Relaxed structures from a DFT study of TiCl3 adsorbed on N/Ti-terminated TiN(100)

They can include metastable forms and reference structures, such as a clean host or a free molecule. Learned potentials proposed many of the starting structures, and made any amorphous part.

A slab (Cl3N48Ti49, net moment 0.7 μB), relaxed in rev-vdW-DF2 with the first 48 atoms held:
100
Lattice="10.7848 0 0 -4.148 9.9552 0 0 0 22.5" pbc="T T F"
N 0.01 0 6
Ti 2.084 0.415 6
N 4.158 0.83 6
Ti 6.232 1.244 6
N 8.306 1.659 6
Ti -0.405 2.074 6
N 1.669 2.489 6
Ti 3.743 2.904 6
N 5.817 3.318 6
Ti 7.891 3.733 6
N -0.82 4.148 6
Ti 1.254 4.563 6
N 3.328 4.978 6
Ti 5.402 5.392 6
N 7.476 5.807 6
Ti -1.234 6.222 6
N 0.84 6.637 6
Ti 2.914 7.052 6
N 4.988 7.466 6
Ti 7.062 7.881 6
N -1.649 8.296 6
Ti 0.425 8.711 6
N 2.499 9.126 6
Ti 4.573 9.54 6
Ti 0.01 0 8.115
N 2.084 0.415 8.115
Ti 4.158 0.83 8.115
N 6.232 1.244 8.115
Ti 8.306 1.659 8.115
N -0.405 2.074 8.115
Ti 1.669 2.489 8.115
N 3.743 2.904 8.115
Ti 5.817 3.318 8.115
N 7.891 3.733 8.115
Ti -0.82 4.148 8.115
N 1.254 4.563 8.115
Ti 3.328 4.978 8.115
N 5.402 5.392 8.115
Ti 7.476 5.807 8.115
N -1.234 6.222 8.115
Ti 0.84 6.637 8.115
N 2.914 7.052 8.115
Ti 4.988 7.466 8.115
N 7.062 7.881 8.115
Ti -1.649 8.296 8.115
N 0.425 8.711 8.115
Ti 2.499 9.126 8.115
N 4.573 9.54 8.115
Ti 2.086 0.413 10.212
Ti -0.431 2.064 10.22
N 1.668 2.49 10.236
Ti 3.774 2.901 10.215
Ti 7.872 3.708 10.232
N -0.822 4.149 10.24
Ti 1.262 4.565 10.208
N 3.329 4.98 10.238
Ti 5.404 5.367 10.225
N 7.476 5.805 10.242
Ti -1.235 6.225 10.211
N 0.839 6.635 10.237
Ti 2.91 7.071 10.224
N 4.987 7.467 10.243
Ti 7.056 7.887 10.21
N -1.651 8.295 10.236
Ti 0.439 8.716 10.219
Ti 4.548 9.563 10.233
N -4.143 9.954 10.24
N 4.165 0.831 10.252
N 8.301 1.659 10.257
N 5.819 3.312 10.256
N 2.498 9.132 10.258
Ti 6.25 1.25 10.375
Ti 1.66 2.505 12.221
Ti -0.811 4.168 12.228
Ti 3.311 4.984 12.226
Ti 7.489 5.817 12.232
Ti 0.825 6.627 12.228
Ti 5.003 7.46 12.23
Ti -1.656 8.276 12.227
Ti -4.122 9.942 12.23
Ti 4.064 0.807 12.252
N -0.356 2.087 12.328
N 3.721 2.902 12.346
Ti 5.791 3.391 12.34
N 0.402 8.7 12.35
Ti 2.498 9.046 12.34
N 2.077 0.411 12.381
Ti 8.396 1.68 12.36
N 7.907 3.759 12.355
N 1.253 4.564 12.375
N 5.398 5.418 12.356
N -1.236 6.223 12.38
N 2.915 7.026 12.357
N 7.062 7.878 12.375
N 4.593 9.524 12.354
N 6.232 1.243 12.462
Ti 6.492 1.298 14.38
Cl 8.714 1.739 14.914
Cl 5.576 3.358 14.946
Cl 2.289 8.998 14.948

A slab (Cl3N48Ti49), relaxed in rev-vdW-DF2 with the first 48 atoms held:
100
Lattice="10.7848 0 0 -4.148 9.9552 0 0 0 22.5" pbc="T T F"
N 0.01 0 6
Ti 2.084 0.415 6
N 4.158 0.83 6
Ti 6.232 1.244 6
N 8.306 1.659 6
Ti -0.405 2.074 6
N 1.669 2.489 6
Ti 3.743 2.904 6
N 5.817 3.318 6
Ti 7.891 3.733 6
N -0.82 4.148 6
Ti 1.254 4.563 6
N 3.328 4.978 6
Ti 5.402 5.392 6
N 7.476 5.807 6
Ti -1.234 6.222 6
N 0.84 6.637 6
Ti 2.914 7.052 6
N 4.988 7.466 6
Ti 7.062 7.881 6
N -1.649 8.296 6
Ti 0.425 8.711 6
N 2.499 9.126 6
Ti 4.573 9.54 6
Ti 0.01 0 8.115
N 2.084 0.415 8.115
Ti 4.158 0.83 8.115
N 6.232 1.244 8.115
Ti 8.306 1.659 8.115
N -0.405 2.074 8.115
Ti 1.669 2.489 8.115
N 3.743 2.904 8.115
Ti 5.817 3.318 8.115
N 7.891 3.733 8.115
Ti -0.82 4.148 8.115
N 1.254 4.563 8.115
Ti 3.328 4.978 8.115
N 5.402 5.392 8.115
Ti 7.476 5.807 8.115
N -1.234 6.222 8.115
Ti 0.84 6.637 8.115
N 2.914 7.052 8.115
Ti 4.988 7.466 8.115
N 7.062 7.881 8.115
Ti -1.649 8.296 8.115
N 0.425 8.711 8.115
Ti 2.499 9.126 8.115
N 4.573 9.54 8.115
Ti 2.08 0.416 10.213
N 4.16 0.829 10.236
Ti 6.232 1.254 10.208
N 8.304 1.659 10.237
Ti -0.408 2.088 10.219
N 1.668 2.496 10.249
Ti 3.731 2.934 10.214
N 5.82 3.321 10.238
Ti 7.908 3.737 10.224
Ti 5.379 5.384 10.225
N 7.477 5.807 10.244
Ti -1.204 6.208 10.234
Ti 2.897 7.024 10.232
N 4.985 7.466 10.242
Ti 7.069 7.88 10.21
N -1.649 8.291 10.24
Ti 0.425 8.682 10.22
N 2.5 9.124 10.24
Ti 4.577 9.542 10.211
N -4.139 9.954 10.235
N -0.814 4.15 10.258
N 3.321 4.978 10.257
N 0.841 6.631 10.255
Ti 1.252 4.583 10.373
Ti 4.177 0.828 12.22
Ti 8.303 1.642 12.228
Ti 1.685 2.391 12.241
Ti 5.829 3.307 12.226
Ti 7.465 5.82 12.231
Ti 4.991 7.482 12.232
Ti -1.668 8.307 12.23
Ti 2.514 9.142 12.228
Ti 6.63 9.942 12.226
N 3.748 2.884 12.347
Ti -0.891 4.117 12.338
Ti 3.403 4.981 12.338
N 0.417 8.765 12.324
N 2.083 0.408 12.38
N 6.233 1.245 12.375
N -0.404 2.05 12.352
N 7.868 3.726 12.359
N 5.426 5.398 12.359
N -1.258 6.235 12.355
Ti 0.823 6.728 12.36
N 2.931 7.077 12.357
N 7.058 7.881 12.375
N 4.574 9.54 12.38
N 1.252 4.562 12.463
Ti 1.192 4.87 14.38
Cl 0.747 7.076 14.91
Cl -0.831 3.899 14.961
Cl 3.433 4.754 14.959
